Computed properties of Zn5Tl2S8 (I-4m2)

This crystal was derived from Zn5In2S8 (I-4m2; itself a constructed crystal) by replacing In by Tl.

Our DFT code relaxed the cell in r2SCAN, with our DFT code's soft PAW datasets, plane waves to 500 eV, Gaussian smearing of 0.02 eV. That geometry also served for the hybrid HSE06 (VASP).

Computing times, on virtual CPUs of a shared AMD EPYC server
Method | k-points | One run
r2SCAN (our DFT code) | 5×5×5 | 87 s on 1 CPU
LMBJ (VASP) | 5×5×5 | not given
HSE06 (VASP) | 3×3×3 | not given
HISS (our DFT code) | 3×3×3 | 51 s on 2 CPUs
One run is the wall time to compute the 15-atom cell from scratch, at fixed geometry with those k-points, plus any analysis of its bands, orbitals and charges, which differs between methods.

Spin-orbit coupling is left out of the properties listed below, though the crystal holds Tl. The formation energy's elemental references include the S8 molecule. For the thermal conductivity, force constants were fitted to randomly displaced supercells, with k-meshes of their own, for the phonons' Boltzmann equation with three-phonon, four-phonon and isotope scattering. The crystal is perfect, ordered and at its 0 K volume, and conduction and scattering by electrons are left out. With r2SCAN or PBEsol, half of about 90 measured crystals came within a fifth and nine in ten within a factor of 2, not counting the softest and most anharmonic, for which no value is given. A learned potential lacks long-range dipole forces, and is typically 10 to 25% from DFT.

The crystal is tetragonal (I-4m2). Its primitive cell in extended XYZ format, in Å:
15
Lattice="-3.8615 3.8615 5.5499 3.8615 -3.8615 5.5499 3.8615 3.8615 -5.5499" pbc="T T T"
S 2.155 3.861 -1.442
S 3.861 2.155 1.442
S 1.707 0 4.108
S 0 1.707 6.992
S 2.01 3.861 4.1
S 0 5.872 1.45
S -2.01 3.861 4.1
S 0 1.851 1.45
Zn 0 0 0
Zn 1.999 1.862 2.775
Zn 1.999 -1.862 2.775
Zn 5.724 -1.862 2.775
Zn 5.724 1.862 2.775
Tl 3.861 0 5.367
Tl 3.861 0 0.183

At 0 K, r2SCAN finds no imaginary vibration at the zone centre.

Band gap (eV): r2SCAN gives 1.09, HSE06 gives 1.74
Formation energy (eV/atom): r2SCAN gives −0.709
Volume per atom (Å³): r2SCAN gives 22.07
Mean lattice thermal conductivity at 300 K (W/(m K)): r2SCAN gives 5.4

In r2SCAN the gap is direct; the valence edge is mainly S p; the conduction edge is mainly Tl s and S p. Local-orbital LDA in the program CP2K disagrees on the band gap, giving 0.59 eV.